Relaxed structures: Cmcm NbB(010) on Fm-3m Cu(100)

5 cells of NbB(010) on 8 of Cu(100), with [201] along [001]; the film is strained by +0.9% and −3.0% in the plane and +0.7% along its normal. The learned potential PET-MAD placed the film on the substrate, for up to three pairs of terminations. DFT then relaxed up to 6 Å on each side of the interface, with the rest of the substrate held and the rest of the film rigid, and the same atoms of each slab alone.

The interface (30 B, 56 Cu and 30 Nb atoms), relaxed in r2SCAN+rVV10:
116
Lattice="5.0479 5.0479 0 -5.0479 5.0479 0 0 0 38.4" pbc="T T F"
Cu 0 2.523 7.199
Cu -2.524 5.047 7.199
Cu 0 5.047 7.199
Cu 2.524 5.047 7.199
Cu -2.524 7.571 7.199
Cu 0 7.571 7.199
Cu 2.524 7.571 7.199
Cu 0 10.095 7.199
Cu 1.261 1.261 8.917
Cu -1.263 3.784 8.917
Cu 1.261 3.784 8.917
Cu 3.785 3.785 8.917
Cu -1.263 6.308 8.917
Cu 1.261 6.308 8.917
Cu 3.785 6.308 8.917
Cu 1.261 8.832 8.917
Cu 0.001 0.001 10.695
Cu -2.523 2.525 10.695
Cu 0.001 2.525 10.695
Cu 2.525 2.525 10.695
Cu -2.523 5.049 10.695
Cu 0.001 5.049 10.695
Cu 2.525 5.049 10.695
Cu 0.001 7.573 10.695
Cu -1.262 1.262 12.449
Cu 1.262 1.262 12.449
Cu -3.786 3.786 12.449
Cu -1.262 3.786 12.449
Cu 1.262 3.786 12.449
Cu 3.786 3.786 12.449
Cu -1.262 6.31 12.449
Cu 1.262 6.31 12.449
Cu -0.004 0.026 14.194
Cu -2.488 2.543 14.204
Cu 0.031 2.535 14.232
Cu 2.491 2.498 14.229
Cu -0.004 5.014 14.211
Cu 2.527 5.019 14.191
Cu -2.515 5.068 14.209
Cu -0.028 7.545 14.203
Cu -3.793 3.836 15.851
Cu 3.731 3.766 15.928
Cu 1.284 6.245 15.856
Cu -1.21 1.274 15.954
Cu -1.187 3.798 16.042
Cu -1.32 6.261 16.017
Cu 1.249 1.3 16.139
Cu 1.276 3.715 16.133
Cu 2.464 7.509 17.525
Cu 0.048 7.62 17.473
Cu 2.607 5.016 17.713
Cu 4.953 5.031 17.727
Cu -2.66 4.825 17.779
Cu 0.167 5.239 17.797
Cu -2.346 7.262 18.13
Cu -0.118 2.736 18.16
Nb 0.875 0.878 19.934
Nb 1.769 3.964 19.934
Nb -1.222 4.937 19.933
Nb 2.81 6.901 19.914
Nb -0.163 8 19.916
B -0.208 2.901 20.752
B -3.215 3.908 20.806
B 3.848 4.931 20.807
B 0.8 5.959 20.803
B -2.203 6.979 20.759
B 1.32 2.417 21.707
B -1.712 3.402 21.705
B 2.321 5.434 21.743
B -0.7 6.464 21.707
B 0.32 9.483 21.735
Nb -0.697 1.403 22.515
Nb 3.338 3.419 22.515
Nb 0.299 4.427 22.518
Nb -2.711 5.444 22.518
Nb 1.319 7.458 22.529
Nb 1.319 2.41 24.374
Nb -1.709 3.42 24.376
Nb 2.33 5.438 24.375
Nb -0.7 6.447 24.376
Nb 0.31 9.476 24.375
B -0.699 1.4 25.125
B 3.339 3.419 25.125
B 0.31 4.429 25.125
B -2.719 5.438 25.125
B 1.32 7.457 25.125
B 0.815 0.895 26.15
B 1.824 3.924 26.15
B -1.204 4.934 26.15
B 2.834 6.953 26.15
B -0.195 7.962 26.15
Nb -0.195 2.915 26.915
Nb -3.224 3.924 26.915
Nb 3.843 4.934 26.915
Nb 0.815 5.944 26.915
Nb -2.214 6.953 26.915
Nb 0.815 0.894 28.735
Nb 1.825 3.922 28.735
Nb -1.204 4.932 28.735
Nb 2.834 6.951 28.735
Nb -0.194 7.961 28.735
B -0.196 2.913 29.503
B -3.224 3.923 29.503
B 3.843 4.932 29.503
B 0.814 5.942 29.503
B -2.215 6.952 29.503
B 1.317 2.406 30.497
B -1.712 3.416 30.497
B 2.327 5.435 30.497
B -0.702 6.445 30.497
B 0.308 9.473 30.497
Nb -0.702 1.399 31.248
Nb 3.337 3.418 31.248
Nb 0.308 4.428 31.248
Nb -2.721 5.437 31.248
Nb 1.317 7.456 31.248

The strained slab of Cmcm NbB(010) alone (30 B and 30 Nb atoms), relaxed in r2SCAN+rVV10:
60
Lattice="5.0479 5.0479 0 -5.0479 5.0479 0 0 0 25.6" pbc="T T F"
Nb 0.822 0.874 7.14
Nb 1.832 3.903 7.14
Nb -1.197 4.913 7.14
Nb 2.842 6.932 7.14
Nb -0.187 7.941 7.14
B -0.187 2.893 7.934
B -3.216 3.903 7.934
B 3.851 4.913 7.934
B 0.822 5.922 7.934
B -2.206 6.932 7.934
B 1.327 2.389 8.867
B -1.702 3.398 8.867
B 2.337 5.417 8.867
B -0.692 6.427 8.867
B 0.318 9.456 8.867
Nb -0.692 1.379 9.671
Nb 3.346 3.398 9.671
Nb 0.318 4.408 9.671
Nb -2.711 5.417 9.671
Nb 1.327 7.437 9.671
Nb 1.327 2.389 11.542
Nb -1.702 3.398 11.542
Nb 2.337 5.418 11.542
Nb -0.692 6.427 11.542
Nb 0.318 9.456 11.542
B -0.692 1.379 12.288
B 3.346 3.398 12.288
B 0.318 4.408 12.288
B -2.711 5.417 12.288
B 1.327 7.436 12.288
B 0.822 0.874 13.313
B 1.832 3.903 13.313
B -1.197 4.913 13.313
B 2.841 6.932 13.313
B -0.187 7.941 13.313
Nb -0.187 2.894 14.078
Nb -3.216 3.904 14.078
Nb 3.851 4.913 14.078
Nb 0.822 5.923 14.078
Nb -2.207 6.932 14.078
Nb 0.823 0.873 15.898
Nb 1.832 3.901 15.898
Nb -1.196 4.911 15.898
Nb 2.842 6.93 15.898
Nb -0.187 7.94 15.898
B -0.188 2.892 16.666
B -3.217 3.902 16.666
B 3.85 4.912 16.666
B 0.821 5.921 16.666
B -2.207 6.931 16.666
B 1.325 2.386 17.66
B -1.704 3.395 17.66
B 2.334 5.414 17.66
B -0.694 6.424 17.66
B 0.315 9.453 17.66
Nb -0.694 1.378 18.411
Nb 3.344 3.397 18.411
Nb 0.315 4.407 18.411
Nb -2.713 5.416 18.411
Nb 1.325 7.436 18.411
